Relaxed surfaces of Sn2PAsO12H6 (P1)

Miller indices refer to the conventional cell with roughly a = 6.5 Å, b = 6.5 Å, c = 6.0 Å, alpha = 102.2°, beta = 98.1°, gamma = 90.0°. A slab's termination, or an adsorbate's site, needn't be the most stable one. Unless it was free, the lattice is the bulk crystal's, which may come from another functional.

A (100) slab (2 As, 12 H, 24 O, 2 P and 4 Sn atoms), relaxed in r2SCAN with the first 20 atoms held:
44
Lattice="6.0216 0 0 -1.3793 6.3738 0 0 0 26.2915" pbc="T T F"
H 4.27 0.311 10.698
O 4.326 1.084 11.278
O 0.05 3.63 11.284
As 4.842 4.736 11.51
Sn 0.21 1.643 11.564
H 3.019 1.626 11.69
O -0.414 6.17 11.912
O 2.181 2.151 11.978
H 2.446 3.088 12.049
O 3.743 4.22 12.678
O -0.097 1.908 13.614
H 1.302 3.074 14.222
O 1.556 4.012 14.3
O 4.285 0.12 14.383
H 0.714 4.52 14.623
P 4.95 1.465 14.73
Sn 3.534 4.544 14.678
O 3.861 2.525 14.939
O -0.578 5.074 15.028
H -0.533 5.988 15.346
H 0.007 6.034 7.035
O 0.916 1.826 7.14
H 1.577 2.551 7.281
O 0.004 5.115 7.339
O 2.596 4.009 7.398
H 1.856 4.645 7.383
O 5.12 0.337 7.915
Sn 4.271 4.701 8.13
P -0.137 1.615 8.289
O 4.905 2.773 8.389
O 0.665 1.429 9.583
O 3.905 4.918 10.108
O -0.197 1.287 16.001
O 2.972 4.768 16.62
O 5.138 3.436 17.718
Sn 5.66 1.528 18.013
As 3.965 4.585 17.965
O -1.182 5.971 18.347
H 2.08 1.567 18.733
O 1.344 2.206 18.707
O 3.909 1.168 18.864
H 2.244 3.593 19.06
H 3.916 0.312 19.311
O 2.911 4.307 19.284

A (001) slab (2 As, 12 H, 24 O, 2 P and 4 Sn atoms), relaxed in r2SCAN with the first 20 atoms held:
44
Lattice="6.5213 0 0 0.0118 6.5375 0 0 0 27.1518" pbc="T T F"
Sn 1.562 1.586 11.451
O 1.885 3.65 11.496
O 1.306 6.058 11.587
O 3.538 1.272 11.674
O 6.118 1.883 11.844
O 5.081 5.022 11.89
H 5.965 5.305 12.169
H 4.267 4.462 12.968
H 2.729 4.028 13.179
O 1.641 1.712 13.523
O 3.592 4.043 13.632
H 2.501 1.719 13.985
H 0.95 1.329 14.184
H 5.922 0.215 14.981
O 0.145 0.758 15.278
O 5.732 3.868 15.469
O 4.007 6.133 15.467
O 3.333 2.132 15.566
O 1.651 4.405 15.64
Sn 3.693 4.132 15.71
H 3.711 4.832 7.688
O 4.645 5.09 7.745
H 4.645 6.057 7.653
H 0.863 1.004 9.147
O 1.524 1.623 9.476
O 5.225 0.393 9.624
O 0.474 4.702 9.633
O 4.632 2.959 9.695
O 2.915 5.201 9.794
Sn 4.97 4.925 9.933
P 1.65 4.896 10.621
As 4.87 1.642 10.73
P 0.39 4.075 16.449
As 3.627 0.819 16.575
Sn 0.303 0.797 17.235
O 0.588 2.821 17.337
O 0.059 5.253 17.419
O 2.282 0.505 17.535
O 4.871 1.039 17.693
O 3.691 4.165 17.688
H 4.581 4.348 18.009
O 0.52 0.531 19.438
H 1.49 0.481 19.481
H 0.231 6.152 19.537

A (01-1) slab (3 As, 18 H, 36 O, 3 P and 6 Sn atoms), relaxed in r2SCAN with the first 29 atoms held:
66
Lattice="6.5375 0 0 0.8109 7.8434 0 0 0 29.6017" pbc="T T F"
H 1.319 1.119 11.527
O 5.008 4.427 11.774
O 5.207 7.415 11.986
O 1.255 5.617 12.77
O 0.747 0.845 12.857
H 4.447 4.171 13.099
H 0.203 1.563 13.211
P 4.881 7.666 13.463
O 3.855 1.331 13.683
O 3.63 6.858 13.882
O 4.026 4.129 14.044
Sn 1.566 7.105 14.09
H 4.009 5.043 14.382
O 6.036 7.181 14.377
O 6.117 2.49 14.967
H 1.7 4.594 15.088
Sn 4.115 2.517 15.36
O 1.692 5.512 15.418
O 2.114 2.863 15.529
O 1.047 0.285 15.814
As 0.793 1.93 16
H 4.469 0.15 16.15
H 1.307 5.483 16.373
O 4.185 0.948 16.619
O 4.385 3.936 16.831
O 0.432 2.138 17.616
O 0.735 5.209 17.703
H 3.624 0.692 17.944
H 6.728 5.927 18.056
H 0.524 2.714 7.194
O 5.361 2.991 7.304
O 1.484 2.569 7.412
H 5.031 7.419 8.197
P 4.973 3.284 8.697
O 4.554 4.779 8.945
O 4.843 7.626 9.12
H 4.037 0.785 9.24
O 3.751 2.404 9.212
Sn 1.664 2.703 9.312
O 6.147 2.96 9.712
O 6.932 6.033 10.119
H 1.842 0.138 10.36
O 1.653 1.094 10.548
Sn 4.936 5.988 10.529
O 2.941 6.442 10.714
O 2.009 3.879 10.881
As 1.609 5.489 11.139
H 5.345 3.655 11.286
P 4.028 4.103 18.315
O 3.666 5.588 18.532
O 2.785 3.256 18.701
O 3.227 0.699 18.898
Sn 0.715 3.653 18.946
H 3.019 1.648 19.086
O 5.194 3.68 19.218
O 5.96 6.681 19.642
Sn 3.958 6.854 20.048
H 0.858 1.034 20.21
O 1.953 7.327 20.156
O 0.79 2.038 20.341
O 1.122 4.74 20.596
As 7.193 6.38 20.816
H 0.786 2.26 21.279
O 4.023 6.709 21.965
H 4.963 6.699 22.269
O 6.74 6.786 22.318
